Relaxed structures from a DFT study of these cases:
- dimethylbis(methylcyclopentadienyl)hafnium adsorbed on a full inhibitor layer of (dimethylamino)trimethylsilane (bound by SiMe3(NMe2) + H* → SiC3H9* + C2H7N; 2.8 per nm²) on amorphous SiO2 with 4.1 OH per nm²
- the reaction O-H* + Hf(MeCp)2Me2 → O-Hf(MeCp)2Me* + CH4 (Hf(MeCp)2Me2 = dimethylbis(methylcyclopentadienyl)hafnium) at a full inhibitor layer of (dimethylamino)trimethylsilane (bound by SiMe3(NMe2) + H* → SiC3H9* + C2H7N; 2.8 per nm²) on amorphous SiO2 with 4.1 OH per nm²
- the reaction O-[C3H9Si]* + Hf(MeCp)2Me2 → O-Hf(MeCp)2Me* + [C3H9Si]Me (Hf(MeCp)2Me2 = dimethylbis(methylcyclopentadienyl)hafnium) at a full inhibitor layer of (dimethylamino)trimethylsilane (bound by SiMe3(NMe2) + H* → SiC3H9* + C2H7N; 2.8 per nm²) on amorphous SiO2 with 4.1 OH per nm²
- dimethylbis(methylcyclopentadienyl)hafnium adsorbed on a full inhibitor layer of (dimethylamino)trimethylsilane (bound by SiMe3(NMe2) + H* → SiC3H9* + C2H7N; 2.8 per nm²), less one molecule per cell, on amorphous SiO2 with 4.1 OH per nm²
- the reaction O-H* + Hf(MeCp)2Me2 → O-Hf(MeCp)2Me* + CH4 (Hf(MeCp)2Me2 = dimethylbis(methylcyclopentadienyl)hafnium) at a full inhibitor layer of (dimethylamino)trimethylsilane (bound by SiMe3(NMe2) + H* → SiC3H9* + C2H7N; 2.8 per nm²), less one molecule per cell, on amorphous SiO2 with 4.1 OH per nm²
- the reaction O-[C3H9Si]* + Hf(MeCp)2Me2 → O-Hf(MeCp)2Me* + [C3H9Si]Me (Hf(MeCp)2Me2 = dimethylbis(methylcyclopentadienyl)hafnium) at a full inhibitor layer of (dimethylamino)trimethylsilane (bound by SiMe3(NMe2) + H* → SiC3H9* + C2H7N; 2.8 per nm²), less one molecule per cell, on amorphous SiO2 with 4.1 OH per nm²

They can include metastable forms and reference structures, such as a clean host or a free molecule. Learned potentials proposed many of the starting structures, and made any amorphous part.

A slab (C9H36O60Si32), relaxed in r2SCAN+rVV10 with the first 34 atoms held:
137
Lattice="12.0481 0 0 -0.1842 12.0409 0 0 0 27.5" pbc="T T F"
H 6.495 8.504 6
H 1.397 2.37 6.221
H 5.891 4.253 6.189
H 11.44 11.547 6.235
O 0.269 11.591 6.618
O 0.771 2.226 6.933
O 8.161 3.645 7.092
H 10.633 4.226 7.212
Si 6.606 3.958 7.436
Si 6.571 8.685 7.449
Si 0.771 0.764 7.654
O 7.192 10.182 7.743
H 2.94 4.14 7.884
Si 9.444 3.98 8.027
O 5.941 2.668 8.148
O 7.549 7.546 8.092
O 5.076 8.57 8.086
O 2.237 0.405 8.21
O 6.488 5.182 8.481
O 9.145 0.083 8.704
O 11.695 0.874 8.784
O 9.067 5.368 8.81
O 3.884 10.753 8.875
O 9.703 2.679 8.951
Si 7.654 6.183 8.968
Si 7.948 10.878 9
Si 3.326 0.06 9.347
Si 10.2 1.178 9.301
Si 4.285 9.267 9.312
O 8.806 9.659 9.647
O 2.968 8.441 9.835
O 6.863 11.426 10.101
O 5.329 9.28 10.562
O 2.308 11.819 10.685
Si 3.023 4.302 9.328
O 3.053 5.897 9.452
O 4.475 1.159 9.662
Si 5.363 2.511 9.659
O 4.382 3.737 9.996
O 1.804 3.618 10.151
O 7.31 6.461 10.519
Si 2.866 7.02 10.569
O 6.561 2.629 10.758
O 10.329 1.072 10.904
Si 9.2 9.482 11.219
O 1.416 6.769 11.251
O 10.674 10.033 11.512
O 11.747 3.242 11.554
O 4.138 7.038 11.587
Si 1.318 3.32 11.67
O 9.017 7.966 11.724
Si 7.099 11.475 11.715
O 9.064 3.162 11.814
Si 10.48 2.321 11.92
Si 4.975 8.405 11.925
Si 7.595 2.441 11.984
Si 7.669 7.092 11.959
Si 1.993 0.291 12.131
O 7.915 0.868 12.081
O 8.172 10.357 12.093
O 1.984 1.927 12.202
O 0.299 11.846 12.371
O 6.413 7.97 12.52
O 1.703 4.582 12.645
Si 1.178 6.134 12.729
O 5.861 11.27 12.735
Si 11.368 10.655 12.835
O 3.988 9.259 12.876
O 7.976 5.949 13.04
O 11.714 6.145 13.315
O 2.728 11.614 13.259
O 10.708 1.847 13.433
O 7.063 2.88 13.449
O 0.179 9.415 13.423
H 9.387 3.845 13.603
O 1.928 7.228 13.683
O 10.284 11.321 13.859
Si 3.355 10.283 13.959
Si 1.124 8.491 14.365
Si 5.919 11.351 14.383
Si 10.195 0.758 14.526
O 9.401 4.252 14.479
Si 8.617 5.689 14.502
H 4.158 3.463 14.686
O 6.099 0.865 14.802
Si 7.254 1.992 14.823
O 9.724 6.828 14.849
O 8.665 1.192 14.87
Si 11.306 6.487 14.884
O 2.271 9.502 14.888
O 4.523 10.761 14.947
H 2.025 1.514 15.02
H 0.95 2.918 15.036
H 5.032 4.971 14.996
O 7.153 10.542 14.991
O 0.112 7.777 15.412
C 4.453 4.171 15.465
C 1.468 2.194 15.669
H 11.163 4.463 15.666
O 7.523 5.656 15.679
H 9.643 9.08 15.671
O 11.016 0.855 15.884
H 3.539 4.618 15.865
O 11.681 5.254 15.865
H 7.366 4.742 15.967
O 6.942 2.935 16.1
H 2.197 2.751 16.257
H 6.603 7.75 16.266
Si 7.544 10.036 16.54
C 9.354 9.636 16.561
H 9.964 10.539 16.613
H 1.171 11.091 16.623
H 4.364 1.104 16.796
Si 0.292 1.279 16.781
Si 5.453 3.355 16.805
H 5.408 8.881 16.921
C 6.46 8.586 16.952
H 9.598 9.016 17.429
C 0.872 11.758 17.435
H 7.911 0.299 17.476
C 4.608 1.869 17.535
C 7.175 11.429 17.723
H 6.109 11.662 17.728
H 11.349 3.312 17.816
H 6.273 5.478 17.833
H 3.677 2.195 18.008
H 6.676 8.22 17.96
H 1.767 11.976 18.023
H 0.176 11.211 18.076
C 11.74 2.357 18.173
C 5.863 4.53 18.185
H 5.225 1.419 18.315
H 10.948 1.856 18.736
H 7.452 11.139 18.741
H 4.955 4.752 18.752
H 0.504 2.58 18.87
H 6.58 4.08 18.877

A slab (C23H56HfO60Si32), relaxed in r2SCAN+rVV10 with the first 34 atoms held:
172
Lattice="12.0481 0 0 -0.1842 12.0409 0 0 0 30" pbc="T T F"
H 6.495 8.504 6
H 1.397 2.37 6.221
H 5.891 4.253 6.189
H 11.44 11.547 6.236
O 0.269 11.591 6.618
O 0.771 2.226 6.933
O 8.161 3.645 7.092
H 10.633 4.226 7.212
Si 6.606 3.958 7.436
Si 6.571 8.685 7.449
Si 0.771 0.764 7.654
O 7.192 10.182 7.744
H 2.94 4.14 7.884
Si 9.444 3.98 8.027
O 5.941 2.668 8.148
O 7.549 7.546 8.092
O 5.076 8.57 8.086
O 2.237 0.405 8.21
O 6.488 5.182 8.481
O 9.145 0.083 8.704
O 11.695 0.874 8.784
O 9.067 5.368 8.81
O 3.884 10.753 8.875
O 9.703 2.679 8.951
Si 7.654 6.183 8.968
Si 7.948 10.878 9.001
Si 3.326 0.06 9.346
Si 10.2 1.178 9.301
Si 4.285 9.267 9.312
O 8.806 9.659 9.647
O 2.968 8.441 9.835
O 6.863 11.426 10.101
O 5.329 9.28 10.562
O 2.308 11.819 10.685
Si 3.03 4.302 9.33
O 3.06 5.897 9.464
O 4.477 1.159 9.663
Si 5.37 2.509 9.664
O 4.389 3.736 9.996
O 1.811 3.617 10.152
O 7.294 6.459 10.514
Si 2.869 7.023 10.575
O 6.556 2.624 10.783
O 10.332 1.066 10.899
Si 9.195 9.467 11.216
O 1.424 6.773 11.267
O 11.74 3.253 11.537
O 10.678 9.995 11.493
O 4.133 7.052 11.602
Si 1.31 3.323 11.666
O 9.012 7.949 11.717
Si 7.105 11.472 11.721
O 9.071 3.157 11.817
Si 10.488 2.313 11.913
Si 4.976 8.415 11.931
Si 7.607 2.427 11.998
Si 7.663 7.083 11.952
Si 1.967 0.293 12.119
O 7.942 0.858 12.068
O 8.167 10.339 12.094
O 1.96 1.927 12.21
O 0.276 11.837 12.318
O 6.415 7.972 12.518
O 1.704 4.575 12.65
Si 1.19 6.129 12.741
Si 11.388 10.621 12.803
O 5.886 11.301 12.777
O 4.009 9.282 12.894
O 7.962 5.929 13.023
O 11.722 6.141 13.315
O 2.682 11.612 13.252
O 10.74 1.816 13.409
O 0.244 9.397 13.359
O 7.108 2.833 13.488
H 9.421 3.851 13.551
O 1.941 7.208 13.713
O 10.311 11.261 13.843
Si 3.333 10.303 13.955
O 9.451 4.255 14.429
Si 1.136 8.487 14.361
Si 5.905 11.354 14.429
Si 10.288 0.709 14.513
Si 8.633 5.673 14.471
O 9.717 6.833 14.813
O 6.185 0.846 14.908
O 8.75 1.124 14.877
Si 7.357 1.953 14.859
Si 11.298 6.504 14.87
O 2.275 9.501 14.9
O 4.459 10.852 14.95
H 5.937 7.524 15.036
O 7.021 10.418 15.093
O 0.081 7.809 15.391
H 1.607 2.238 15.492
H 4.184 3.386 15.635
H 11.222 4.465 15.637
O 7.56 5.605 15.664
O 11.219 0.809 15.789
H 7.361 4.672 15.854
H 4.91 4.98 15.902
O 11.677 5.284 15.876
H 4.677 8.389 15.937
C 5.701 8.01 15.982
O 7.168 2.921 16.138
H 9.301 9.018 16.083
H 2.273 11.872 16.321
C 4.587 4.061 16.397
Si 6.869 9.391 16.415
C 1.757 1.934 16.518
H 5.74 7.239 16.755
C 8.584 8.857 16.888
C 2.192 0.667 16.951
H 3.765 4.307 17.074
H 9.437 2.932 17.19
H 3.287 6.777 17.23
H 8.621 7.799 17.153
Si 5.986 3.248 17.307
H 1.551 6.532 17.449
H 0.531 10.312 17.383
H 8.79 0.346 17.457
H 5.047 0.965 17.476
H 2.221 8.159 17.489
Hf 11.815 0.92 17.67
C 1.454 2.709 17.66
H 1.106 3.731 17.652
H 10.849 10.277 17.713
H 5.103 10.632 17.657
C 2.41 7.122 17.782
H 8.917 9.431 17.757
C 6.132 10.323 17.849
C 9.743 2.285 18
C 11.79 10.748 18.006
H 7.125 5.327 18.096
H 6.715 11.208 18.109
C 9.38 0.923 18.154
C 5.461 1.701 18.166
C 2.207 0.65 18.372
C 6.802 4.384 18.538
H 11.123 4.653 18.493
H 6.289 1.25 18.716
H 6.125 9.672 18.728
C 1.749 1.915 18.806
H 2.389 10.615 18.759
H 4.676 1.956 18.884
H 7.674 3.895 18.98
H -0.059 10.446 19.039
C 10.571 2.658 19.083
C 2.539 11.587 19.231
C 9.997 0.441 19.328
C 11.035 4.043 19.394
H 6.107 4.611 19.351
H 3.613 11.712 19.398
H 3.827 4.793 19.611
Si 2.65 6.991 19.63
H 5.046 7.63 19.684
H 9.748 11.478 19.713
H 1.657 2.225 19.837
H 2.097 4.577 19.825
C 10.747 1.502 19.89
H -0.053 4.045 19.912
H 4.026 9.052 19.906
H 10.314 4.535 20.054
C 2.945 5.202 20.111
H 0.226 7.057 20.167
C 4.136 7.997 20.167
H 2.051 11.57 20.207
H 0.932 8.665 20.266
C 1.109 7.612 20.495
H 11.329 1.456 20.8
H 3.093 5.096 21.189
H 4.287 7.936 21.248
H 1.185 7.511 21.581

A slab (C19H44HfO60Si31), relaxed in r2SCAN+rVV10 with the first 34 atoms held:
155
Lattice="12.0481 0 0 -0.1842 12.0409 0 0 0 30" pbc="T T F"
H 6.495 8.504 6
H 1.397 2.37 6.221
H 5.891 4.253 6.189
H 11.44 11.547 6.235
O 0.269 11.591 6.618
O 0.771 2.226 6.933
O 8.161 3.645 7.092
H 10.633 4.226 7.212
Si 6.606 3.958 7.436
Si 6.571 8.685 7.449
Si 0.771 0.764 7.654
O 7.192 10.182 7.744
H 2.94 4.14 7.884
Si 9.444 3.98 8.027
O 5.941 2.668 8.148
O 7.549 7.546 8.092
O 5.076 8.57 8.086
O 2.237 0.405 8.21
O 6.488 5.182 8.481
O 9.145 0.083 8.704
O 11.695 0.874 8.784
O 9.067 5.368 8.81
O 3.884 10.753 8.875
O 9.703 2.679 8.951
Si 7.654 6.183 8.968
Si 7.948 10.878 9.001
Si 3.326 0.06 9.346
Si 10.2 1.178 9.301
Si 4.285 9.267 9.312
O 8.806 9.659 9.647
O 2.968 8.441 9.835
O 6.863 11.426 10.101
O 5.329 9.28 10.562
O 2.308 11.819 10.685
Si 3.03 4.302 9.329
O 3.064 5.897 9.461
O 4.477 1.158 9.663
Si 5.369 2.508 9.664
O 4.389 3.735 9.996
O 1.811 3.616 10.15
O 7.298 6.455 10.517
Si 2.87 7.022 10.573
O 6.558 2.624 10.778
O 10.333 1.067 10.899
Si 9.197 9.466 11.215
O 1.423 6.769 11.259
O 11.74 3.255 11.535
O 10.679 9.994 11.496
O 4.133 7.052 11.602
Si 1.31 3.322 11.664
O 9.013 7.948 11.715
Si 7.105 11.469 11.722
O 9.072 3.156 11.816
Si 10.49 2.313 11.914
Si 4.976 8.416 11.931
Si 7.607 2.427 11.994
Si 7.664 7.083 11.954
Si 1.965 0.291 12.118
O 7.94 0.857 12.065
O 8.17 10.339 12.094
O 1.955 1.925 12.208
O 0.276 11.829 12.321
O 6.416 7.974 12.515
O 1.709 4.574 12.645
Si 1.193 6.128 12.735
Si 11.384 10.618 12.811
O 5.893 11.291 12.784
O 4.01 9.283 12.894
O 7.962 5.939 13.036
O 11.729 6.139 13.315
O 2.681 11.612 13.251
O 10.745 1.816 13.409
O 0.227 9.389 13.375
O 7.104 2.836 13.48
H 9.412 3.859 13.539
O 1.947 7.211 13.7
O 10.31 11.264 13.849
Si 3.33 10.304 13.954
O 9.451 4.254 14.421
Si 1.137 8.481 14.363
Si 5.902 11.352 14.437
Si 10.287 0.714 14.516
Si 8.642 5.676 14.48
O 9.733 6.829 14.821
O 6.185 0.848 14.9
O 8.747 1.127 14.867
Si 7.355 1.956 14.85
Si 11.312 6.488 14.877
O 2.274 9.498 14.897
H 5.917 7.51 14.989
O 4.452 10.858 14.951
O 7.002 10.413 15.125
O 0.109 7.783 15.405
H 1.617 2.195 15.487
H 4.167 3.332 15.531
H 11.22 4.443 15.62
O 7.579 5.606 15.682
O 11.205 0.82 15.8
H 4.91 4.922 15.769
H 7.385 4.672 15.878
O 11.684 5.255 15.867
C 5.662 7.98 15.938
H 4.636 8.352 15.881
O 7.163 2.923 16.128
H 9.241 8.947 16.101
C 4.559 4.023 16.282
Si 6.816 9.357 16.421
H 2.266 11.85 16.39
C 1.755 1.918 16.522
H 5.691 7.196 16.698
H 3.725 4.305 16.929
C 8.525 8.822 16.913
C 2.18 0.663 16.994
H 9.425 2.976 17.216
H 8.55 7.773 17.215
Si 5.929 3.228 17.25
H 5.036 0.923 17.387
H 0.498 10.33 17.385
H 8.741 0.396 17.474
C 1.443 2.727 17.639
H 1.09 3.747 17.6
H 5.038 10.613 17.636
Hf 11.796 0.94 17.682
H 10.815 10.308 17.703
H 8.866 9.422 17.76
C 6.038 10.242 17.867
C 9.728 2.319 18.018
C 11.759 10.766 18.01
C 5.42 1.664 18.088
H 7.018 5.315 18.09
C 9.346 0.962 18.167
H 6.644 11.077 18.223
C 2.18 0.685 18.416
C 6.664 4.376 18.517
H 11.132 4.661 18.499
H 6.254 1.232 18.645
H 5.944 9.532 18.695
H 4.619 1.893 18.797
C 1.726 1.964 18.808
H 2.349 10.659 18.866
H 7.501 3.893 19.028
H -0.098 10.445 19.038
C 10.57 2.675 19.098
C 9.966 0.465 19.333
H 5.908 4.612 19.271
C 2.493 11.643 19.313
C 11.062 4.052 19.401
H 3.565 11.768 19.494
H 9.709 11.499 19.711
H 1.62 2.302 19.829
C 10.734 1.512 19.898
H -0.009 4.043 19.887
H 10.367 4.551 20.081
H 1.987 11.656 20.279
H 11.322 1.451 20.803
